Relaxed surfaces of Se6AlIn2Cs2Rb (C2)

Miller indices refer to the conventional cell with roughly a = 11.4 Å, b = 11.3 Å, c = 24.5 Å, beta = 90.2°. A slab's termination, or an adsorbate's site, needn't be the most stable one. Unless it was free, the lattice is the bulk crystal's, which may come from another functional.

A (001) slab (4 Al, 8 Cs, 8 In, 4 Rb and 24 Se atoms), relaxed in r2SCAN+rVV10 with the first 28 atoms held:
48
Lattice="8.0409 0 0 -0.0031 8.0409 0 0 0 38.8525" pbc="T T F"
In 3.966 0.067 12.428
In 3.964 4.077 12.46
Cs 0.026 2.061 13.434
Cs 0.086 6.089 13.575
Se 3.979 2.061 14.072
Se 3.778 6.104 14.069
Se 8.022 0.156 16.521
Se 0.082 3.959 16.574
Cs 3.887 4.079 17.042
Cs 4.006 0.073 17.064
Al 8.037 2.031 18.034
In 0 6.103 18.075
Se 6.019 2.217 19.294
Se 1.946 2.052 19.426
Se 5.856 5.964 19.426
Se 2.109 6.125 19.559
Al 1.925 0.103 20.818
In 5.997 0.108 20.777
Cs 3.971 3.994 21.81
Cs 8.006 4.111 21.789
Se 0.05 0.087 22.331
Se 3.853 0.189 22.279
Se 5.997 3.886 24.784
Se 1.954 4.086 24.78
Cs 5.983 0.194 25.277
Cs 1.955 0.133 25.418
In 3.97 4.071 26.393
In 8.001 4.072 26.425
Se 0.116 2.121 8.13
Se 3.934 2.157 8.124
Rb -0.003 6.061 8.911
Rb 4.008 6.026 9
Al 2.033 2.096 9.572
In 6.036 2.089 9.626
Se 1.896 0.079 10.889
Se 1.876 4.07 10.951
Se 6.149 4.222 11.12
Se 6.138 7.962 11.065
Se 4.114 6.256 27.732
Se 7.854 6.246 27.788
Se 3.963 1.983 27.902
Se 8.014 2.002 27.963
In 1.981 6.143 29.227
Al 1.99 2.14 29.281
Rb 5.955 0.105 29.942
Rb 5.918 4.116 29.852
Se 2.015 0.222 30.723
Se 2.05 4.041 30.729

A (110) slab (8 Al, 16 Cs, 16 In, 8 Rb and 48 Se atoms), relaxed in r2SCAN+rVV10 with the first 46 atoms held:
96
Lattice="8.0409 0 0 0.0264 24.6344 0 0 0 32.7648" pbc="T T F"
Se 0.084 11.234 12.407
Se 4.138 11.223 12.427
Al 2.062 14.733 12.423
Se 6.072 0.13 12.484
Se 6.076 19.273 14.147
Se 0.135 2.848 14.229
Cs 3.94 2.38 14.348
Se 1.943 8.506 14.329
Rb 5.99 14.106 14.288
In 0.039 17.632 14.331
In 4.049 17.664 14.331
Se 2.033 19.276 14.347
Cs 4.051 22.246 14.259
In 4.017 6.962 14.351
Se 2.12 13.405 14.447
Cs 0.045 22.267 14.376
Se 6.221 8.263 14.566
Se 5.935 24.628 16.231
Rb 3.977 10.518 16.297
Rb 0.23 10.671 16.325
In 0.052 1.344 16.372
Se 3.831 5.351 16.377
Cs 0.139 5.844 16.363
In 2.055 15.024 16.447
Se 2.188 24.496 16.392
Se 7.861 16.309 16.527
Se 4.261 16.36 16.534
Se 6.213 8.311 18.165
Cs 4.056 2.354 18.383
In 4.016 6.99 18.383
Se 1.958 8.559 18.403
Se 2.099 13.389 18.434
Cs 2.031 18.634 18.434
Se 0.127 21.721 18.392
Al 2.001 23.234 18.409
In 6.074 23.275 18.414
Se 0.031 2.896 18.467
Cs 6.06 18.775 18.496
Se 3.929 21.773 18.494
Rb 6.017 13.948 18.582
Al 0.046 1.381 20.34
Se 0.056 16.056 20.312
Se 4.023 16.114 20.297
Se 4.029 5.343 20.375
Cs 0.076 5.981 20.375
Se 2.022 24.624 20.36
Se 5.958 24.39 8.203
Se 2.256 24.156 8.406
In 0.092 0.723 8.887
Cs 4.065 2.267 10.088
Se 6.258 8.205 10.094
Rb 5.62 13.275 10.221
Se 1.855 8.631 10.332
Se 2.136 13.863 10.31
Se 0.101 2.779 10.394
Cs 2.03 18.353 10.546
Al 2.04 23.025 10.495
In 6.056 23.1 10.457
In 3.988 7.433 10.736
Cs 6.073 18.653 10.691
Se 0.131 21.561 10.681
Se 3.954 21.575 10.714
Cs 0.1 5.958 12.141
Al 0.076 1.348 12.344
Se 3.975 5.359 12.272
In 6.166 9.611 12.31
Al 2.094 9.937 12.335
Se 4.075 16.117 12.31
Se 8.053 16.057 12.323
Se 2.056 24.59 12.34
Se 0.071 11.206 20.321
In 6.136 9.51 20.422
Al 2.117 9.851 20.375
Se 4.153 11.196 20.427
Al 2.059 14.734 20.384
Se 6.045 0.097 20.545
Cs 4.035 22.222 21.989
Se 6.061 19.305 22.124
Cs 0.035 22.272 22.058
Se 2.011 19.31 22.247
Se 0.105 2.67 22.282
Se 1.957 8.48 22.354
Rb 5.947 14.242 22.41
In 4.041 17.717 22.351
In 8.05 17.676 22.352
Se 2.162 13.419 22.508
Cs 3.9 2.57 22.58
In 3.97 6.748 22.565
Se 6.177 8.223 22.694
Rb 0.084 10.81 23.577
Rb 4.024 10.561 23.715
In 2.043 15.441 24.036
Cs 8.02 5.38 24.407
Se 7.826 16.337 24.593
Se 4.238 16.461 24.634
Se 3.767 5.489 24.695

A (11-1) slab (8 Al, 16 Cs, 16 In, 8 Rb and 48 Se atoms), relaxed in r2SCAN+rVV10 with the first 42 atoms held:
96
Lattice="8.0409 0 0 0.0234 25.9053 0 0 0 31.6527" pbc="T T F"
Se 0.028 7.77 12.619
Cs 4.052 7.228 12.708
Rb 5.984 19.616 12.813
Se 2.113 18.999 13.182
Cs 0.073 11.295 13.476
Se 4.026 10.688 13.673
Al 1.972 3.667 13.898
In 6.044 3.708 13.89
Se 4.255 22.456 14.249
Se 7.854 22.405 14.258
Se 0.097 2.224 14.351
Se 3.9 2.305 14.432
Se 1.937 14.305 14.591
In 2.049 21.159 14.58
Al 0.043 6.911 14.87
Se 6.215 14.148 14.891
In 4.011 12.845 15.091
Se 1.993 5.594 15.321
Cs 2.025 25.208 15.35
Se 6.065 5.771 15.436
Cs 6.054 25.361 15.364
Rb 3.971 16.829 15.836
Rb 0.224 16.984 15.816
Se 0.129 8.896 16.252
Cs 3.934 8.488 16.511
Rb 6.011 20.799 16.944
Se 2.093 20.222 16.977
Cs 0.133 12.407 17.35
Se 3.825 11.942 17.517
Cs 4.018 3.928 17.905
Se 0.049 23.34 17.935
Se 4.017 23.39 17.902
Cs 0.012 3.984 18.01
Se 6.207 15.311 18.298
Se 1.951 15.621 18.447
Al 2.053 22.121 18.492
Se 6.043 1.067 18.722
In 0.046 8.132 18.755
Se 2.001 1.132 18.911
In 4.01 14.123 18.915
Se 5.903 6.804 19.041
Se 2.155 6.728 19.235
Se 0.114 6.262 8.546
Cs 3.953 6.194 8.711
Rb 3.727 14.933 8.881
Se 2.072 17.908 9.301
Rb 6.615 18.167 9.381
Cs 0.012 9.75 9.495
Se 3.755 9.444 9.734
Se 0.134 20.931 10.293
Se 4.14 20.89 10.253
Cs 0.039 1.525 10.646
Se 6.109 12.781 10.578
Cs 4.043 1.408 10.81
Se 1.843 13.079 10.842
Al 2.133 19.705 10.832
In 0.062 5.735 10.976
In 3.919 11.499 11.169
Se 6.099 24.611 11.345
Se 5.932 4.313 11.388
Se 2.067 24.638 11.538
Se 2.144 4.254 11.603
In 0.063 23.013 11.738
In 4.08 22.998 11.693
Se 4.101 16.272 12
Se 0.062 16.322 12.066
In 6.12 14.67 12.314
Al 2.068 14.97 12.285
In 0.03 25.438 19.4
In 4.034 25.474 19.396
Se 4.186 18.736 19.504
Se 0.103 18.807 19.48
Al 2.136 17.534 19.865
In 6.206 17.225 20.021
Se 0.03 10.237 20.36
Cs 4.03 9.787 20.513
Rb 5.784 22.08 20.572
Se 2.232 21.443 20.805
Cs 0.127 13.806 21.255
Se 4.052 13.281 21.419
Al 1.978 6.116 21.526
In 5.99 6.185 21.543
Se 0.075 4.681 21.866
Se 7.811 24.855 21.945
Se 3.884 4.714 21.971
Se 4.22 24.945 21.962
Al 0.024 8.803 22.213
In 4.112 15.662 22.24
Se 1.922 16.857 22.211
In 2.02 23.59 22.182
Cs 6.011 2.015 22.3
Cs 1.964 1.805 22.518
Se 6.369 16.646 22.631
Rb 0.259 19.595 22.808
Se 2.021 7.986 23.018
Se 6.044 8.225 23.15

A (11-1) slab (16 Al, 32 Cs, 32 In, 16 Rb and 96 Se atoms), relaxed in r2SCAN+rVV10 with the first 86 atoms held:
192
Lattice="8.0409 0 0 0.0467 51.8107 0 0 0 31.6931" pbc="T T F"
In 6.13 14.736 12.4
In 6.153 40.641 12.4
Se 0.028 7.77 12.64
Se 0.051 33.675 12.64
Cs 4.052 7.228 12.728
Cs 4.076 33.134 12.728
Rb 5.984 19.616 12.833
Rb 6.007 45.521 12.833
Se 2.113 18.999 13.202
Se 2.137 44.905 13.202
Cs 0.073 11.295 13.496
Cs 0.096 37.2 13.496
Se 4.026 10.688 13.694
Se 4.049 36.593 13.694
Al 1.972 3.667 13.918
In 6.044 3.708 13.91
Al 1.995 29.573 13.918
In 6.067 29.613 13.91
Se 7.854 22.405 14.278
Se 4.255 22.456 14.269
Se 7.878 48.311 14.278
Se 4.278 48.362 14.269
Se 0.097 2.224 14.371
Se 0.12 28.129 14.371
Se 3.9 2.305 14.452
Se 3.923 28.21 14.452
Se 1.937 14.305 14.611
In 2.049 21.159 14.6
Se 1.961 40.211 14.611
In 2.072 47.065 14.6
Al 0.043 6.911 14.89
Se 6.215 14.148 14.911
Al 0.066 32.816 14.89
Se 6.238 40.053 14.911
In 4.011 12.845 15.111
In 4.034 38.75 15.111
Se 1.993 5.594 15.341
Se 2.016 31.499 15.341
Cs 2.025 25.208 15.37
Cs 6.054 25.361 15.384
Cs 2.049 51.113 15.37
Cs 6.077 51.266 15.384
Se 6.065 5.771 15.457
Se 6.089 31.676 15.457
Rb 0.224 16.984 15.836
Rb 0.247 42.889 15.836
Rb 3.971 16.829 15.857
Rb 3.994 42.734 15.857
Se 0.129 8.896 16.272
Se 0.152 34.802 16.272
Cs 3.934 8.488 16.531
Cs 3.957 34.393 16.531
Se 2.093 20.222 16.997
Rb 6.011 20.799 16.964
Se 2.116 46.127 16.997
Rb 6.034 46.704 16.964
Cs 0.133 12.407 17.37
Cs 0.156 38.312 17.37
Se 3.825 11.942 17.537
Se 3.848 37.847 17.537
Cs 4.018 3.928 17.925
Se 4.017 23.39 17.922
Cs 4.042 29.833 17.925
Se 4.04 49.295 17.922
Cs 0.012 3.984 18.03
Se 0.049 23.34 17.955
Cs 0.035 29.89 18.03
Se 0.073 49.245 17.955
Se 6.207 15.311 18.318
Se 6.23 41.216 18.318
Se 1.951 15.621 18.467
Al 2.053 22.121 18.513
Se 1.975 41.526 18.467
Al 2.076 48.027 18.513
Se 6.043 1.067 18.743
Se 6.067 26.972 18.743
In 0.046 8.132 18.775
In 0.07 34.037 18.775
Se 2.001 1.132 18.931
In 4.01 14.123 18.935
Se 2.024 27.037 18.931
In 4.033 40.028 18.935
Se 5.903 6.804 19.061
Se 5.926 32.709 19.061
Se 2.155 6.728 19.255
Se 2.179 32.634 19.255
Se 0.102 6.281 8.57
Se 0.179 32.167 8.568
Cs 3.94 6.225 8.736
Cs 4.042 32.1 8.725
Rb 3.764 14.954 8.923
Rb 0.439 40.97 8.897
Se 2.079 17.913 9.317
Se 2.091 43.867 9.291
Rb 6.626 18.173 9.399
Rb 5.548 44.151 9.363
Cs 8.049 9.778 9.527
Cs 0.156 35.636 9.551
Se 3.778 9.482 9.76
Se 3.938 35.346 9.763
Se 0.14 20.935 10.313
Se 4.145 20.893 10.274
Se 7.992 46.756 10.323
Se 3.952 46.913 10.276
Cs 8.036 1.548 10.643
Se 6.127 12.839 10.649
Cs 0.068 27.431 10.665
Se 6.324 38.702 10.708
Cs 3.994 1.404 10.838
Cs 4.072 27.315 10.829
Se 1.855 13.108 10.868
Al 2.139 19.707 10.852
Se 2.057 38.989 10.888
Al 2.001 45.626 10.857
In 0.046 5.738 10.994
In 0.096 31.638 10.997
In 3.941 11.536 11.199
In 4.117 37.417 11.169
Se 5.912 4.318 11.41
Se 6.102 24.613 11.367
Se 5.963 30.219 11.407
Se 6.078 50.534 11.38
Se 2.129 4.258 11.622
Se 2.07 24.64 11.56
Se 2.176 30.158 11.625
Se 1.982 50.56 11.57
In 4.082 23 11.714
In 8.051 48.877 11.732
In 4.028 48.977 11.749
In 0.066 23.016 11.759
Se 4.102 16.311 12.045
Se 0.076 16.363 12.111
Se 0.144 42.222 12.051
Se 4.166 42.253 12.093
Al 2.075 14.995 12.314
Al 2.18 40.891 12.315
In 0.03 25.438 19.421
In 4.034 25.474 19.416
Se 8.065 44.695 19.355
In 0.058 51.353 19.418
In 4.064 51.37 19.414
Se 4.188 18.734 19.517
Se 0.105 18.809 19.503
Se 4.113 44.665 19.548
Al 2.137 17.535 19.885
Al 2.032 43.464 19.854
In 6.208 17.226 20.041
In 6.155 43.148 20.036
Se 0.039 10.237 20.381
Se 0.054 36.15 20.379
Cs 4.038 9.788 20.535
Cs 4.045 35.677 20.522
Rb 5.784 22.081 20.593
Rb 6.32 47.955 20.6
Se 2.232 21.443 20.826
Se 1.951 47.336 20.83
Cs 0.129 13.809 21.276
Cs 8.047 39.75 21.309
Se 4.052 13.281 21.439
Se 3.955 39.158 21.433
Al 1.988 6.116 21.546
Al 2 32.023 21.547
In 6.007 6.183 21.562
In 6.013 32.091 21.564
Se 0.09 4.673 21.888
Se 0.098 30.588 21.889
Se 3.899 4.719 21.99
Se 4.22 24.945 21.982
Se 7.811 24.855 21.966
Se 3.906 30.623 21.995
Se 4.319 50.778 21.96
Se 7.904 50.825 21.986
Al 0.037 8.802 22.233
Se 1.923 16.859 22.232
In 2.019 23.588 22.206
Al 0.045 34.713 22.23
In 3.913 41.542 22.203
Se 1.76 42.848 22.219
In 2.082 49.501 22.174
Cs 6.022 2.015 22.32
In 4.112 15.664 22.26
Cs 6.033 27.919 22.318
Cs 2.025 1.806 22.536
Cs 1.987 27.709 22.536
Se 6.37 16.646 22.652
Se 6.125 42.642 22.659
Rb 0.26 19.599 22.833
Rb 3.84 45.39 22.855
Se 2.032 7.985 23.039
Se 2.041 33.895 23.036
Se 6.057 8.222 23.171
Se 6.064 34.137 23.167

A (111) slab (8 Al, 16 Cs, 16 In, 8 Rb and 48 Se atoms), relaxed in r2SCAN+rVV10 with the first 52 atoms held:
96
Lattice="8.0409 0 0 0.0295 25.9217 0 0 0 32.8122" pbc="T T F"
Se 1.943 6.842 12.448
Se 6.221 6.538 12.598
Al 2.062 13.354 12.568
Se 0.059 14.667 12.837
Se 4.026 14.727 12.84
Se 0.13 20.648 12.768
Se 3.932 20.666 12.882
Al 2.004 22.081 13.254
In 6.077 22.118 13.272
Se 3.831 3.208 13.416
Cs 0.139 3.682 13.556
Se 2.12 11.464 14.08
Rb 5.99 12.179 14.146
Cs 4.085 25.658 14.394
Se 0.031 0.226 14.642
Rb 3.977 8.145 14.943
Rb 0.23 8.282 15.018
In 0.039 15.517 15.281
In 4.049 15.548 15.291
Se 2.025 22.797 15.54
Se 6.076 17.135 15.615
Se 6.098 22.872 15.737
In 4.016 4.144 15.832
Se 2.033 17.076 15.806
Se 6.213 5.467 16.035
Al 0.076 24.126 15.953
Se 1.958 5.629 16.338
In 2.055 12.383 16.483
Cs 4.051 19.927 16.644
Cs 0.045 19.911 16.762
Se 4.261 13.626 16.981
Se 7.861 13.579 16.958
Se 4.029 1.96 17.215
Cs 0.076 2.567 17.413
Se 2.099 10.212 17.865
Rb 6.017 10.697 18.179
Cs 3.966 24.432 18.208
Se 0.161 24.915 18.24
In 6.133 5.992 18.559
Al 2.11 6.271 18.656
Se 0.081 7.53 19.109
Se 4.135 7.513 19.124
Se 5.935 21.58 19.257
Se 2.188 21.404 19.369
Cs 2.031 15.198 19.493
In 4.014 2.866 19.632
Cs 6.06 15.313 19.595
In 0.079 22.82 19.81
Se 1.94 4.34 20.09
Se 6.218 4.036 20.239
Al 2.059 10.851 20.21
Se 0.127 18.146 20.41
Se 6.232 8.039 8.411
In 3.956 7.056 8.789
Se 1.827 8.36 8.791
Se 3.969 4.596 9.487
Cs 0.056 5.024 9.568
Rb 5.607 12.364 9.936
Cs 3.89 0.941 10.346
Se 2.127 12.974 10.293
Se 0.163 1.575 10.709
In 6.194 8.539 10.959
Al 2.058 8.865 11.119
Se 4.139 9.928 11.749
Se 0.049 10.072 11.745
Se 5.926 24.092 11.655
Se 2.208 23.897 11.762
In 4.013 5.358 11.983
Cs 2.026 17.656 12.12
Cs 6.052 17.821 12.128
In 0.096 25.367 12.064
Se 0.05 12.131 20.574
Se 4.009 12.229 20.566
Se 3.921 18.119 20.607
Al 2.02 19.575 20.84
In 6.035 19.609 20.851
Se 3.86 0.871 21.224
Cs 0.163 1.12 21.157
Se 2.193 8.974 21.815
Rb 4.042 5.926 22.043
Rb 5.923 9.794 22.006
Rb 0.119 6.213 22.071
Cs 4.068 23.409 22.13
Se 0.039 23.629 22.353
In 0.021 13.015 23.016
In 4.024 13.047 23.028
Al 0.037 21.441 23.023
Se 6.051 14.68 23.201
Se 2.046 20.297 23.196
Se 2.015 14.654 23.348
Se 6.071 20.367 23.436
Cs 0.028 17.364 23.966
In 2.045 10.16 24.107
Cs 4.04 17.367 24.111
Se 7.806 11.102 24.727
Se 4.264 11.197 24.8

A (201) slab (12 Al, 24 Cs, 24 In, 12 Rb and 72 Se atoms), relaxed in r2SCAN+rVV10 with the first 34 atoms held:
144
Lattice="11.3694 0 0 -5.6847 25.2907 0 0 0 34.1426" pbc="T T F"
Al -2.751 13.062 14.884
Rb 1.346 8.646 15.282
Se 7.212 9.339 15.447
Al -4.251 21.669 15.428
In 0.001 15.932 15.491
In 2.852 4.884 15.897
Se -1.278 11.456 15.939
In 4.316 24.36 15.968
Rb 4.402 11.951 16.225
In 5.774 7.437 16.416
Se 5.782 19.898 16.366
Se 7.094 14.063 16.46
Cs -0.052 20.408 16.474
Se 1.71 14.346 16.568
Se 4.271 2.965 16.889
Cs 10.052 3.468 16.917
Se -2.858 22.716 17.071
Se 2.673 22.716 17.071
Cs 4.367 16.674 17.225
Se -1.414 17.177 17.254
Se 7.395 5.796 17.575
Se 1.41 6.08 17.682
In 0.09 12.705 17.726
Cs -0.052 25.025 17.669
Se 0.097 0.244 17.777
Rb -1.283 8.191 17.918
Se 4.407 8.686 18.204
In -2.833 15.258 18.246
In 4.316 21.073 18.175
In 5.686 4.21 18.652
Se 1.527 10.803 18.696
Al -4.251 23.763 18.714
Rb 7.03 11.496 18.86
Al 2.934 7.08 19.258
Se 3.426 14.436 8.131
Cs 1.584 18.673 8.324
Se 0.305 24.291 8.531
Se 3.171 21.664 8.556
Se 6.783 5.163 8.75
Se -1.337 8.057 8.828
Cs 8.129 2.005 9.133
Se 0.778 11.463 9.367
Rb 7.385 9.918 9.831
In 4.655 15.89 9.755
Al 2.325 13.193 9.93
Al 1.637 22.73 9.857
In 8.625 6.223 10.039
In -0.851 25.086 10.568
In 0.066 9.165 10.652
Se 6.971 15.406 10.696
Rb -1.806 13.105 10.812
Cs 5.831 21.584 10.77
Se 0.164 21.08 10.948
Se 3.892 18.023 10.969
Cs 4.176 5.023 11.072
Se 1.077 14.976 11.055
Se 10.127 4.395 11.22
Se 3.986 12.114 11.256
Se -2.987 24.077 11.477
Se 2.839 24.031 11.554
Cs -1.262 17.821 11.677
Se 1.779 7.619 11.915
Se 7.24 7.392 12.04
Cs -0.242 1.11 12.237
Se 5.78 1.499 12.227
In 5.639 13.798 12.318
In 2.622 16.38 12.589
In -1.395 22.287 12.613
Se -1.319 10.102 12.655
In 0.143 5.788 12.865
Rb 4.767 9.334 12.897
Se 7.207 12.038 13.244
Al 1.467 25.029 13.216
Rb 1.102 12.558 13.491
Cs 2.909 21.013 13.625
Al 8.653 8.402 13.663
Se -1.552 14.792 13.747
Se -2.88 20.508 13.802
Cs 7.303 4.354 13.962
Se 1.352 3.777 14.097
Se 4.244 15.05 14.074
Se 1.266 17.843 14.243
Se 5.826 23.245 14.177
Cs 7.168 17.149 14.382
Se 0.087 23.463 14.391
Se 4.305 6.478 14.526
Cs 2.868 0.451 14.787
Se -1.376 6.737 14.778
Se 8.487 0.896 14.86
Se 2.802 19.246 19.283
Se 4.309 13.405 19.364
Cs -2.817 19.691 19.355
Se -1.38 13.664 19.616
Cs 1.483 2.993 19.76
Se 0.087 21.97 19.752
Se 6.951 2.299 19.9
Se 7.037 16.365 20.045
Se 5.826 22.188 19.966
Se 9.929 5.092 20.069
Cs 1.618 15.789 20.181
Se -2.88 24.925 20.341
Se 4.133 5.35 20.395
Al 2.968 11.74 20.479
Cs 2.909 24.42 20.518
Rb 6.786 7.584 20.652
Se 1.522 8.104 20.898
Al 1.467 20.403 20.926
Rb -0.917 10.808 21.246
In 5.827 14.354 21.278
Se 4.366 10.04 21.488
In -1.395 23.146 21.53
In 8.307 3.762 21.553
In -0.046 6.344 21.825
Se 0.096 18.644 21.916
Cs 5.442 19.032 21.906
Se 1.555 12.751 22.102
Se 7.464 12.523 22.228
Cs 4.423 2.321 22.466
Se 2.839 21.402 22.588
Se -2.987 21.355 22.665
Se -1.699 8.028 22.887
Se 4.442 15.747 22.923
Se 6.762 5.166 23.088
Cs -1.509 15.119 23.07
Se 9.576 2.119 23.174
Se 0.164 24.353 23.195
Rb 3.879 7.037 23.33
Se 1.286 4.736 23.447
Cs 5.831 23.849 23.373
In 5.751 10.977 23.49
In -0.851 20.347 23.575
In 2.94 13.919 24.103
Al 8.01 6.949 24.213
Rb 1.7 10.224 24.312
Al 1.637 22.702 24.285
In 10.34 4.252 24.387
Se 6.463 8.679 24.776
Cs 2.444 18.137 25.01
Se 4.348 12.085 25.314
Se 1.098 14.979 25.392
Se 0.305 21.142 25.612
Se 3.171 23.769 25.587
Cs 7.269 1.469 25.818
Se 9.111 5.706 26.012

A (11-1) slab (8 Al, 16 Cs, 16 In, 8 Rb and 48 Se atoms), relaxed in r2SCAN+rVV10 with the first 40 atoms held:
96
Lattice="8.0409 0 0 0.0234 25.9053 0 0 0 31.2874" pbc="T T F"
Se 1.94 11.818 12.525
In 2.052 18.672 12.515
Al 0.046 4.423 12.804
Se 6.218 11.66 12.826
In 4.014 10.357 13.026
Se 1.996 3.106 13.256
Cs 2.028 22.72 13.284
Cs 6.057 22.873 13.299
Se 6.068 3.283 13.371
Rb 3.974 14.341 13.771
Rb 0.227 14.496 13.751
Se 0.132 6.409 14.186
Cs 3.937 6 14.445
Se 2.096 17.734 14.911
Rb 6.014 18.311 14.879
Cs 0.136 9.919 15.284
Se 3.828 9.454 15.451
Cs 4.021 1.44 15.84
Se 4.02 20.902 15.836
Cs 0.015 1.497 15.945
Se 0.053 20.852 15.869
Se 6.21 12.823 16.233
Se 1.955 13.133 16.381
Al 2.056 19.634 16.427
In 0.049 5.644 16.69
Se 6.07 24.484 16.657
In 4.013 11.635 16.849
Se 2.027 24.549 16.846
Se 5.906 4.316 16.975
Se 2.158 4.241 17.17
In 0.033 22.981 17.341
In 4.043 23.012 17.331
Se 0.078 16.302 17.498
Se 4.132 16.298 17.52
Al 2.107 15.019 17.875
In 6.13 14.736 17.961
Se 0.028 7.77 18.2
Cs 4.052 7.228 18.289
Rb 5.984 19.616 18.394
Se 2.113 18.999 18.763
Se 4.034 18.684 8.037
Se 0.101 18.57 8.122
Se 6.262 10.321 8.597
Cs 4.054 24.794 8.581
Cs 0.061 24.882 8.58
Se 1.815 10.804 8.672
Al 2.109 17.886 9.049
Se 5.909 1.881 9.194
Se 6.096 22.192 9.242
In 3.972 9.824 9.419
Se 2.199 1.807 9.462
Se 2.036 22.238 9.524
In 0.039 3.085 9.567
In 0.03 20.584 9.727
In 4.083 20.629 9.725
Se 4.093 13.838 9.973
Se 0.116 13.978 10.053
Rb 5.993 16.713 10.061
In 6.187 12.339 10.276
Al 2.069 12.597 10.256
Cs 4.064 4.858 10.494
Se 0.025 5.358 10.561
Se 2.257 16.619 10.989
Cs 0.087 8.878 11.301
Se 3.935 8.236 11.458
Al 1.993 1.208 11.83
In 6.013 1.265 11.805
Se 7.856 19.903 12.197
Se 4.244 20.009 12.207
Se 0.112 25.675 12.151
Se 3.93 25.708 12.234
Se 4.099 10.732 19.247
Cs 0.072 11.22 19.154
Al 1.963 3.727 19.505
In 6.022 3.83 19.548
Se 0.072 2.222 19.714
Se 3.896 2.266 19.784
Se 7.908 22.397 19.918
Se 4.154 22.533 19.877
Se 1.966 14.276 20.147
Cs 6.036 25.554 20.197
In 2.056 21 20.346
Al 0.069 6.971 20.531
Se 6.192 14.238 20.518
Cs 1.994 25.38 20.513
Se 2.005 5.58 20.917
In 4.02 12.764 20.892
Rb 0.255 16.961 20.872
Rb 3.941 16.769 20.976
Se 6.055 5.832 21.065
Se 0.146 8.881 21.835
Cs 3.879 8.621 22.31
Se 2.371 19.825 22.555
Rb 5.514 21.187 22.588
Cs 8.032 12.054 23.116
Se 3.827 12.183 23.291

A (20-1) slab (12 Al, 24 Cs, 24 In, 12 Rb and 72 Se atoms), relaxed in r2SCAN+rVV10 with the first 62 atoms held:
144
Lattice="11.3694 0 0 5.6847 25.2739 0 0 0 37.5811" pbc="T T F"
Cs 2.883 4.207 15.478
Se 12.779 10.588 15.547
Al 14.303 16.909 15.514
Se 7.395 10.287 15.574
Se 15.641 21.647 15.84
Se 11.507 1.76 15.972
Cs 10.052 7.906 16.004
Cs 10.052 21.181 16.034
Se 5.823 2.053 16.067
Se 4.271 7.441 16.198
Al 2.934 12.179 16.524
Se 12.779 18.499 16.492
Se 7.395 18.801 16.464
Cs 14.253 24.881 16.56
Se 8.542 24.44 16.83
In 10.001 3.536 17.078
In 5.686 9.334 17.237
Se 4.407 15.927 17.166
Rb 10.087 16.498 17.206
In 14.221 20.357 17.573
Se 12.897 13.809 17.651
Al 1.433 0.881 17.773
Rb 7.03 13.115 17.807
Se 9.935 10.907 18.048
Se 11.466 5.385 18.189
In 5.774 17.834 18.225
Cs 5.633 4.879 18.316
Se 4.203 11.162 18.305
Se 12.673 22.244 18.459
Se 2.827 2.542 18.791
Se 8.358 2.542 18.791
Cs 12.846 8.687 18.78
Cs 7.161 21.671 18.801
Se 6.988 8.115 19.122
Cs 5.633 0.206 19.265
Se 9.888 19.197 19.276
In 11.459 12.525 19.356
Se 5.782 24.974 19.392
Se 15.619 19.452 19.533
Al 1.433 4.204 19.808
Rb 12.715 17.244 19.774
Se 7.212 16.55 19.93
In 8.536 10.002 20.009
In 11.37 21.025 20.344
Rb 4.402 13.861 20.375
Se 10.092 14.431 20.415
In 10.001 1.549 20.503
Se 2.858 5.919 20.752
Cs 8.568 5.478 21.021
Se 13.08 11.558 21.117
Se 7.094 11.86 21.09
Al 8.619 18.18 21.057
Se 9.956 22.918 21.383
Se 5.823 3.031 21.515
Cs 4.367 9.177 21.547
Se 11.507 3.325 21.61
Cs 15.737 22.453 21.577
Se 9.956 8.712 21.741
Se 7.094 19.77 22.035
Se 13.08 20.072 22.007
Cs 2.883 0.878 22.103
Al 8.619 13.45 22.067
Se 9.094 14.606 9.035
In 10.122 16.825 9.585
Se 9.274 19.229 9.609
Se 6.137 0.222 10.347
Cs 15.789 19.726 10.413
Se 12.496 16.887 10.598
Cs 9.766 22.635 10.971
Al 8.006 14.556 11.181
Se 6.755 16.639 11.343
Se 6.491 12.717 11.509
Se 14.424 22.93 11.478
In 4.949 1.81 11.838
Rb 3.899 15.074 11.835
In 8.262 18.659 11.947
Al 13.082 24.634 12.252
Se 4.225 9.681 12.508
Rb 13.094 12.059 12.52
Se 5.844 4.009 12.677
Se 6.98 20.785 12.744
Cs 11.143 3.742 12.756
Se 9.653 14.379 12.883
In 11.314 16.383 12.862
Se 2.778 1.178 13.022
Se 8.598 1.195 13.292
Cs 6.673 7.31 13.386
Cs 12.963 20.395 13.374
Se 12.45 6.882 13.612
Cs 5.717 24.106 13.618
In 5.778 11.373 13.713
Se 4.151 17.931 13.729
Se 9.965 18.329 13.853
Se 11.551 23.7 13.957
Al 7.212 2.862 14.295
In 2.741 8.588 14.375
Se 12.924 15.248 14.486
Rb 6.799 15.853 14.584
In 5.684 19.755 14.774
Se 4.418 13.196 14.937
In 4.315 0.251 14.97
Se 8.532 4.651 15.227
Rb 10.403 12.727 15.472
Rb 4.719 17.632 22.109
Se 8.532 0.434 22.354
In 4.315 4.833 22.611
Se 10.103 17.163 22.644
In 11.369 10.604 22.807
Rb 12.484 14.505 22.998
Se 7.239 15.11 23.095
In 8.426 21.77 23.206
Al 7.212 2.223 23.286
Se 5.866 6.659 23.624
Se 4.28 12.03 23.728
Se 9.836 12.428 23.852
In 11.463 18.986 23.868
Cs 11.401 6.252 23.963
Se 6.765 23.477 23.969
Cs 7.278 9.963 24.207
Cs 12.357 23.049 24.195
Se 8.598 3.89 24.29
Se 2.778 3.906 24.559
In 5.629 13.976 24.72
Se 3.968 15.98 24.699
Cs 11.143 1.343 24.825
Se 12.664 9.573 24.837
Se 5.844 1.075 24.904
Rb 7.409 18.299 25.061
Se 9.91 20.678 25.074
Al 7.398 5.725 25.329
In 13.947 11.699 25.634
In 4.949 3.275 25.743
Rb 9.584 15.285 25.746
Se 8.739 7.428 26.103
Se 12.176 17.642 26.072
Se 12.44 13.72 26.239
Al 13.691 15.803 26.4
Cs 4.081 7.724 26.61
Se 6.811 13.471 26.983
Se 6.137 4.863 27.234
Cs 10.105 10.633 27.168
Se 3.59 11.13 27.972
In 4.437 13.534 27.996
Se 14.778 15.752 28.546
